Relaxed structures: Pnma TiSi(001) on Cc Cu2SnS3(010)

5 cells of TiSi(001) on 3 of Cu2SnS3(010), with [100] along [001]; the film is strained by +3.1% and +2.1% in the plane and −1.1% along its normal. The learned potential PET-MAD placed the film on the substrate, for up to three pairs of terminations. DFT then relaxed up to 6 Å on each side of the interface, with the rest of the substrate held and the rest of the film rigid, and the same atoms of each slab alone.

The interface (48 Cu, 72 S, 50 Si, 24 Sn and 50 Ti atoms), relaxed in r2SCAN+rVV10:
244
Lattice="2.2248 6.2501 0 -17.6129 6.2501 0 0 0 48" pbc="T T F"
S -6.452 2.388 7.208
S 0.161 2.388 7.208
S -15.362 5.657 7.151
S -8.749 5.657 7.151
S -2.137 5.657 7.151
S -10.839 8.638 7.208
Sn -8.503 3.401 7.828
Sn -1.891 3.401 7.828
Sn -12.891 9.652 7.828
Cu -17.261 6.534 7.883
Cu -10.649 6.534 7.883
Cu -4.036 6.534 7.883
S -12.165 5.451 9.122
S -5.553 5.451 9.122
S 1.06 5.451 9.122
Cu -14.36 6.211 9.147
Cu -7.748 6.211 9.147
Cu -1.135 6.211 9.147
Cu -5.503 3.141 9.154
Cu 1.11 3.141 9.154
Cu -9.891 9.391 9.154
S -3.368 2.287 9.352
S -14.368 8.537 9.352
S -7.755 8.537 9.352
Sn -10.924 6.194 11.032
Sn -4.311 6.194 11.032
Sn -15.312 12.444 11.032
S -6.633 2.453 11.075
S -0.02 2.453 11.075
Cu -8.838 3.19 11.13
Cu -2.226 3.19 11.13
S -15.247 5.476 11.139
S -8.634 5.476 11.139
S -2.022 5.476 11.139
S -11.02 8.703 11.075
Cu -13.226 9.44 11.13
Cu -14.33 6.321 13.036
Cu -7.717 6.321 13.036
Cu -1.105 6.321 13.036
S -3.13 2.352 13.074
S -12.133 5.59 13.135
S -5.52 5.59 13.135
S 1.092 5.59 13.135
S -14.13 8.602 13.074
S -7.517 8.602 13.074
Sn -5.417 3.088 13.17
Sn -16.418 9.338 13.17
Sn -9.805 9.338 13.17
S -8.83 5.463 14.838
S -2.217 5.463 14.838
S -13.218 11.713 14.838
Cu -8.753 3.183 14.952
Cu -2.14 3.183 14.952
Cu -17.559 6.308 14.982
Cu -10.947 6.308 14.982
Cu -4.334 6.308 14.982
Cu -13.141 9.433 14.952
S -0.023 2.338 15.096
S -11.024 8.588 15.096
S -4.411 8.588 15.096
S -3.326 2.465 16.799
Sn -14.224 6.213 16.764
Sn -7.611 6.213 16.764
Sn -0.999 6.213 16.764
S -14.327 8.715 16.799
S -7.714 8.715 16.799
Cu -5.523 3.196 16.898
Cu 1.089 3.196 16.898
S -11.936 5.477 16.86
S -5.324 5.477 16.86
S 1.289 5.477 16.86
Cu -9.911 9.446 16.898
Cu -0.023 0.071 18.769
S -6.436 2.352 18.807
S 0.177 2.352 18.807
Cu -11.024 6.321 18.769
Cu -4.411 6.321 18.769
S -10.824 8.602 18.807
Sn -2.111 3.088 18.903
S -15.439 5.59 18.868
S -8.827 5.59 18.868
S -2.214 5.59 18.868
Sn -13.111 9.338 18.903
Sn -6.499 9.338 18.903
S -12.136 5.463 20.571
S -5.523 5.463 20.571
S 1.089 5.463 20.571
Cu -5.447 3.183 20.685
Cu -14.253 6.308 20.715
Cu -7.641 6.308 20.715
Cu -1.028 6.308 20.715
Cu -16.447 9.433 20.685
Cu -9.835 9.433 20.685
S -3.33 2.338 20.829
S -14.33 8.588 20.829
S -7.717 8.588 20.829
S -6.633 2.465 22.532
S -0.02 2.465 22.532
Sn -10.917 6.213 22.497
Sn -4.305 6.213 22.497
S -11.021 8.715 22.532
Sn -15.305 12.463 22.497
Cu -8.83 3.196 22.631
Cu -2.217 3.196 22.631
S -15.242 5.477 22.593
S -8.63 5.477 22.593
S -2.017 5.477 22.593
Cu -13.217 9.446 22.631
S -3.217 2.166 24.41
S -7.59 8.56 24.407
S -12.198 5.531 24.548
Cu -14.385 6.318 24.517
Cu -7.729 6.313 24.513
Sn -5.403 3.159 24.612
S -5.553 5.663 24.584
Cu -1.055 6.132 24.575
S -14.111 8.611 24.607
Sn -16.38 9.384 24.627
S 1.161 5.643 24.661
Sn -9.89 9.261 24.752
Cu -2.019 3.244 25.884
Cu -8.76 3.257 26.127
S -2.421 5.391 26.211
S -8.825 5.479 26.29
Cu -10.979 6.172 26.385
Cu -17.378 6.533 26.378
Cu -4.382 6.537 26.356
S -13.178 11.692 26.363
S -0.038 2.535 26.582
S -6.645 2.568 26.573
S -11.261 8.426 26.698
Cu -13.461 9.394 26.757
Sn -13.751 6.785 27.709
S -7.667 8.503 27.822
S -11.888 4.822 28.153
S -1.989 7.626 28.348
S -5.15 5.833 28.412
S 1.323 6.285 28.398
Cu -5.656 3.566 28.498
Sn -1.977 4.447 28.466
Sn -7.822 6.066 28.474
Cu -9.863 8.665 28.481
S -14.964 9.524 28.617
Cu 0.427 3.396 29.038
Ti -4.059 7.58 29.936
Si -0.354 1.414 30.024
Si -3.849 2.697 30.033
Ti -0.534 6.522 30.027
Ti -14.693 11.492 29.984
Si -7.419 3.671 30.081
Si -10.873 5.307 30.069
Ti -7.583 9.069 30.057
Ti -11.055 10.448 30.114
Si -14.551 6.366 30.151
Si -9.884 8.213 30.899
Ti -15.657 8.433 31.003
Si -13.275 9.488 31.047
Ti -1.607 3.397 31.056
Ti -5.236 4.645 31.065
Si -2.813 5.709 31.132
Ti -8.625 5.773 31.114
Si -6.35 7.011 31.109
Si 0.732 4.513 31.177
Ti -12.287 7.138 31.235
Ti -0.688 0.483 32.429
Ti -4.236 1.727 32.421
Ti -11.295 4.232 32.417
Ti -7.755 2.956 32.498
Ti -14.762 5.446 32.508
Si -0.853 5.643 32.536
Si -4.398 6.867 32.516
Si -7.938 8.117 32.513
Si -11.389 9.368 32.526
Si -14.9 10.617 32.499
Si -1.954 2.516 33.496
Si -5.478 3.767 33.495
Si -9.013 4.995 33.509
Si -16.034 7.528 33.475
Ti 0.432 3.618 33.599
Ti -3.109 4.865 33.6
Ti -6.643 6.109 33.614
Si -12.526 6.242 33.556
Ti -10.169 7.342 33.567
Ti -13.642 8.599 33.6
Ti -0.528 6.508 34.904
Ti -4.055 7.756 34.9
Ti -7.579 8.998 34.896
Ti -11.098 10.253 34.905
Ti -14.618 11.504 34.895
Si -0.38 1.358 34.962
Si -3.903 2.608 34.962
Si -7.426 3.858 34.962
Si -10.948 5.108 34.962
Si -14.471 6.358 34.962
Si 0.731 4.483 35.996
Si -2.791 5.733 35.996
Si -6.314 6.983 35.996
Si -9.836 8.233 35.996
Si -13.359 9.483 35.996
Ti -1.651 3.368 36.071
Ti -5.174 4.618 36.071
Ti -8.696 5.868 36.071
Ti -12.219 7.118 36.071
Ti -15.741 8.368 36.071
Ti -0.689 0.488 37.368
Ti -4.211 1.738 37.368
Ti -7.734 2.989 37.368
Ti -11.256 4.239 37.368
Ti -14.779 5.489 37.368
Si -0.843 5.635 37.405
Si -4.365 6.885 37.405
Si -7.888 8.135 37.405
Si -11.41 9.385 37.405
Si -14.933 10.635 37.405
Si -1.961 2.493 38.463
Ti 0.415 3.596 38.483
Si -5.483 3.743 38.463
Ti -3.108 4.846 38.483
Si -9.006 4.993 38.463
Ti -6.63 6.096 38.483
Si -12.528 6.243 38.463
Ti -10.153 7.346 38.483
Si -16.051 7.493 38.463
Ti -13.675 8.596 38.483
Ti -0.552 6.452 39.794
Ti -4.074 7.702 39.794
Ti -7.597 8.952 39.794
Ti -11.119 10.202 39.794
Ti -14.642 11.452 39.794
Si -0.387 1.343 39.991
Si -3.909 2.592 39.991
Si -7.432 3.842 39.991
Si -10.954 5.093 39.991
Si -14.477 6.343 39.991
Ti -1.579 3.571 40.806
Ti -5.102 4.821 40.806
Ti -8.624 6.071 40.806
Ti -12.147 7.321 40.806
Ti -15.669 8.571 40.806
Si 0.748 4.531 40.894
Si -2.774 5.781 40.894
Si -6.297 7.031 40.894
Si -9.82 8.281 40.894
Si -13.342 9.531 40.894

The strained slab of Pnma TiSi(001) alone (50 Si and 50 Ti atoms), relaxed in r2SCAN+rVV10:
100
Lattice="2.2248 6.2501 0 -17.6129 6.2501 0 0 0 24" pbc="T T F"
Si -0.379 1.417 6.572
Si -3.901 2.667 6.572
Si -7.424 3.917 6.572
Si -10.947 5.167 6.572
Si -14.469 6.417 6.572
Ti -0.476 6.718 6.654
Ti -3.997 7.967 6.654
Ti -7.52 9.217 6.654
Ti -11.043 10.468 6.654
Ti -14.566 11.718 6.654
Si 0.729 4.527 7.46
Si -2.794 5.777 7.46
Si -6.316 7.027 7.46
Si -9.839 8.277 7.46
Si -13.362 9.527 7.46
Ti -1.678 3.339 7.681
Ti -5.201 4.59 7.681
Ti -8.723 5.839 7.681
Ti -12.246 7.09 7.681
Ti -15.769 8.339 7.681
Ti -0.717 0.466 8.995
Ti -4.24 1.716 8.995
Ti -7.763 2.966 8.995
Ti -11.285 4.216 8.995
Ti -14.807 5.466 8.995
Si -0.868 5.615 9.012
Si -4.39 6.865 9.012
Si -7.913 8.115 9.012
Si -11.436 9.365 9.012
Si -14.958 10.615 9.012
Si -1.973 2.511 10.058
Ti 0.402 3.61 10.079
Si -5.495 3.761 10.058
Ti -3.12 4.86 10.079
Si -9.018 5.011 10.058
Ti -6.643 6.11 10.079
Si -12.541 6.261 10.058
Ti -10.166 7.36 10.079
Si -16.063 7.511 10.058
Ti -13.688 8.61 10.079
Ti -0.551 6.506 11.413
Ti -4.073 7.756 11.413
Ti -7.596 9.006 11.413
Ti -11.118 10.256 11.413
Ti -14.641 11.507 11.413
Si -0.398 1.36 11.483
Si -3.921 2.61 11.483
Si -7.443 3.86 11.483
Si -10.966 5.11 11.483
Si -14.489 6.36 11.483
Si 0.713 4.485 12.517
Si -2.809 5.735 12.517
Si -6.332 6.985 12.517
Si -9.854 8.236 12.517
Si -13.377 9.486 12.517
Ti -1.669 3.371 12.592
Ti -5.192 4.621 12.592
Ti -8.714 5.871 12.592
Ti -12.237 7.121 12.592
Ti -15.759 8.371 12.592
Ti -0.707 0.491 13.889
Ti -4.229 1.741 13.889
Ti -7.752 2.991 13.889
Ti -11.274 4.241 13.889
Ti -14.797 5.491 13.889
Si -0.861 5.638 13.926
Si -4.383 6.888 13.926
Si -7.906 8.138 13.926
Si -11.428 9.388 13.926
Si -14.951 10.638 13.926
Si -1.979 2.495 14.984
Ti 0.397 3.599 15.004
Si -5.501 3.745 14.984
Ti -3.126 4.849 15.004
Si -9.024 4.995 14.984
Ti -6.648 6.099 15.004
Si -12.546 6.245 14.984
Ti -10.171 7.349 15.004
Si -16.069 7.495 14.984
Ti -13.693 8.599 15.004
Ti -0.57 6.455 16.315
Ti -4.092 7.705 16.315
Ti -7.615 8.954 16.315
Ti -11.137 10.205 16.315
Ti -14.66 11.455 16.315
Si -0.405 1.345 16.512
Si -3.927 2.595 16.512
Si -7.45 3.845 16.512
Si -10.972 5.095 16.512
Si -14.495 6.345 16.512
Ti -1.597 3.573 17.327
Ti -5.12 4.823 17.327
Ti -8.642 6.073 17.327
Ti -12.165 7.323 17.327
Ti -15.687 8.573 17.327
Si 0.73 4.534 17.416
Si -2.792 5.784 17.416
Si -6.315 7.034 17.416
Si -9.838 8.284 17.416
Si -13.36 9.534 17.416

The interface (48 Cu, 72 S, 50 Si, 24 Sn and 50 Ti atoms), relaxed in r2SCAN+rVV10:
244
Lattice="2.2248 6.2501 0 -17.6129 6.2501 0 0 0 50.4" pbc="T T F"
S -11.985 5.85 7.578
S -5.372 5.85 7.578
S 1.24 5.85 7.578
Cu -13.841 5.852 8.564
Cu -7.228 5.852 8.564
Cu -0.615 5.852 8.564
Sn -0.016 0.063 9.659
Sn -11.017 6.313 9.659
Sn -4.404 6.313 9.659
S -6.544 2.545 9.811
S 0.069 2.545 9.811
S -10.932 8.795 9.811
S -15.363 5.455 9.977
S -8.751 5.455 9.977
S -2.138 5.455 9.977
Cu -8.521 3.302 10.466
Cu -1.909 3.302 10.466
Cu -12.909 9.552 10.466
Cu -14.271 6.237 11.831
Cu -7.658 6.237 11.831
Cu -1.045 6.237 11.831
S -3.174 2.267 11.919
Sn -5.431 3.097 11.937
S -12.077 5.602 11.874
S -5.464 5.602 11.874
S 1.149 5.602 11.874
S -14.175 8.518 11.919
S -7.562 8.518 11.919
Sn -16.431 9.347 11.937
Sn -9.818 9.347 11.937
S -8.83 5.463 13.619
S -2.217 5.463 13.619
S -13.218 11.713 13.619
Cu -8.753 3.183 13.734
Cu -2.14 3.183 13.734
Cu -13.141 9.433 13.734
Cu -17.559 6.308 13.763
Cu -10.947 6.308 13.763
Cu -4.334 6.308 13.763
S -0.023 2.338 13.877
S -11.024 8.588 13.877
S -4.411 8.588 13.877
Sn -14.224 6.213 15.545
Sn -7.611 6.213 15.545
Sn -0.999 6.213 15.545
S -3.326 2.465 15.58
S -11.936 5.477 15.641
S -5.324 5.477 15.641
S 1.289 5.477 15.641
S -14.327 8.715 15.58
S -7.714 8.715 15.58
Cu -5.523 3.196 15.68
Cu 1.089 3.196 15.68
Cu -9.911 9.446 15.68
Cu -0.023 0.071 17.55
Cu -11.024 6.321 17.55
Cu -4.411 6.321 17.55
S -6.436 2.352 17.588
S 0.177 2.352 17.588
S -15.439 5.59 17.649
S -8.827 5.59 17.649
S -2.214 5.59 17.649
S -10.824 8.602 17.588
Sn -2.111 3.088 17.684
Sn -13.111 9.338 17.684
Sn -6.499 9.338 17.684
S -12.136 5.463 19.352
S -5.523 5.463 19.352
S 1.089 5.463 19.352
Cu -5.447 3.183 19.466
Cu -14.253 6.308 19.496
Cu -7.641 6.308 19.496
Cu -1.028 6.308 19.496
Cu -16.447 9.433 19.466
Cu -9.835 9.433 19.466
S -3.33 2.338 19.61
S -14.33 8.588 19.61
S -7.717 8.588 19.61
S -6.633 2.465 21.313
S -0.02 2.465 21.313
Sn -10.917 6.213 21.278
Sn -4.305 6.213 21.278
S -11.021 8.715 21.313
Sn -15.305 12.463 21.278
Cu -8.83 3.196 21.412
Cu -2.217 3.196 21.412
S -15.242 5.477 21.374
S -8.63 5.477 21.374
S -2.017 5.477 21.374
Cu -13.217 9.446 21.412
S -3.13 2.352 23.32
Cu -14.33 6.321 23.283
Cu -7.717 6.321 23.283
Cu -1.105 6.321 23.283
S -14.13 8.602 23.32
S -7.517 8.602 23.32
Sn -5.417 3.088 23.417
S -12.133 5.59 23.382
S -5.52 5.59 23.382
S 1.092 5.59 23.382
Sn -16.418 9.338 23.417
Sn -9.805 9.338 23.417
S -8.83 5.463 25.085
S -2.217 5.463 25.085
S -13.218 11.713 25.085
Cu -8.753 3.183 25.199
Cu -2.14 3.183 25.199
Cu -17.559 6.308 25.229
Cu -10.947 6.308 25.229
Cu -4.334 6.308 25.229
Cu -13.141 9.433 25.199
S -0.033 2.355 25.349
S -4.438 8.58 25.298
S -11.004 8.618 25.4
Cu -5.35 3.203 26.889
Sn -0.913 6.21 26.939
S -14.506 8.71 26.943
Cu -9.649 9.619 26.914
S -3.23 2.412 26.974
S -5.425 5.494 27.035
Sn -7.684 6.284 27.015
Sn -14.39 6.29 27.081
Cu 0.965 3.308 27.188
S -12.035 5.598 27.192
S -7.577 8.743 27.159
S 1.355 5.568 27.302
Cu -4.299 6.784 28.411
S -2.51 5.449 28.601
Sn -12.569 9.171 28.609
Cu -10.969 6.731 28.755
S -6.114 2.609 28.918
S -8.978 5.419 28.926
S 0.005 2.52 29.117
S -13.284 11.66 29.095
Sn -2.415 3.088 29.303
Sn -6.328 9.204 29.464
Cu -17.451 6.489 29.624
S -10.026 8.386 29.936
S -0.949 6.76 30.505
Cu -4.64 2.909 30.633
S -14.169 8.713 30.623
S -6.575 6.157 31.041
Cu -9.067 6.532 31.084
Cu -16.409 8.934 31.05
Ti -13.546 10.707 31.876
Si -9.923 4.376 32.033
Si -13.407 5.499 32.025
Si -16.982 6.769 31.957
Ti -10.007 9.461 31.978
Si -6.392 2.988 32.134
Ti 0.493 5.855 32.127
Ti -2.849 6.94 32.124
Ti -6.612 8.303 32.073
Si -2.781 1.955 32.182
Ti -14.63 7.556 32.919
Si -5.192 6.129 32.97
Si -12.238 8.672 33.032
Si -1.752 4.833 33.089
Ti -7.649 5.042 33.069
Ti -11.228 6.258 33.134
Si -15.839 9.995 33.06
Ti -0.532 2.506 33.206
Ti -4.183 3.776 33.228
Si -8.819 7.458 33.204
Si -13.871 9.789 34.426
Ti -15.032 12.165 34.445
Ti -0.949 7.112 34.503
Si -6.83 7.282 34.508
Ti -4.453 8.328 34.489
Ti -7.995 9.665 34.477
Ti -11.506 10.901 34.479
Si 0.196 4.791 34.551
Si -3.295 6.008 34.575
Si -10.388 8.561 34.55
Si -7.949 4.173 35.51
Si -11.476 5.44 35.538
Si -14.986 6.702 35.464
Si -0.897 1.662 35.556
Si -4.426 2.913 35.566
Ti -2.038 3.999 35.631
Ti -5.576 5.267 35.575
Ti -9.1 6.529 35.627
Ti -12.626 7.796 35.599
Ti -16.137 9.032 35.578
Ti 0.535 5.67 36.921
Ti -3.001 6.931 36.933
Ti -6.529 8.163 36.895
Ti -10.045 9.429 36.918
Ti -13.568 10.661 36.872
Si -2.848 1.776 36.977
Si -6.37 3.026 36.977
Si -9.893 4.277 36.977
Si -13.416 5.527 36.977
Si -16.938 6.777 36.977
Si -1.736 4.902 38.011
Si -5.259 6.152 38.011
Si -8.781 7.402 38.011
Si -12.304 8.652 38.011
Si -15.826 9.902 38.011
Ti -0.596 2.537 38.087
Ti -4.119 3.787 38.087
Ti -7.641 5.037 38.087
Ti -11.164 6.287 38.087
Ti -14.686 7.537 38.087
Si 0.213 4.804 39.421
Si -3.31 6.054 39.421
Ti -0.931 7.157 39.383
Si -6.833 7.304 39.421
Ti -4.454 8.407 39.383
Si -10.355 8.554 39.421
Ti -7.976 9.658 39.383
Si -13.878 9.804 39.421
Ti -11.499 10.908 39.383
Ti -15.022 12.158 39.383
Si -0.906 1.661 40.478
Si -4.428 2.912 40.478
Ti -2.053 4.015 40.498
Si -7.951 4.162 40.478
Ti -5.575 5.265 40.498
Si -11.473 5.412 40.478
Ti -9.098 6.515 40.498
Si -14.996 6.662 40.478
Ti -12.62 7.765 40.498
Ti -16.143 9.015 40.498
Ti 0.503 5.621 41.809
Ti -3.019 6.871 41.809
Ti -6.542 8.121 41.809
Ti -10.064 9.371 41.809
Ti -13.587 10.621 41.809
Si -2.854 1.761 42.006
Si -6.377 3.011 42.006
Si -9.899 4.261 42.006
Si -13.422 5.511 42.006
Si -16.945 6.761 42.006
Ti -0.524 2.739 42.821
Ti -4.046 3.989 42.821
Ti -7.569 5.239 42.821
Ti -11.092 6.489 42.821
Ti -14.614 7.739 42.821
Si -1.719 4.95 42.91
Si -5.242 6.2 42.91
Si -8.764 7.45 42.91
Si -12.287 8.7 42.91
Si -15.81 9.95 42.91
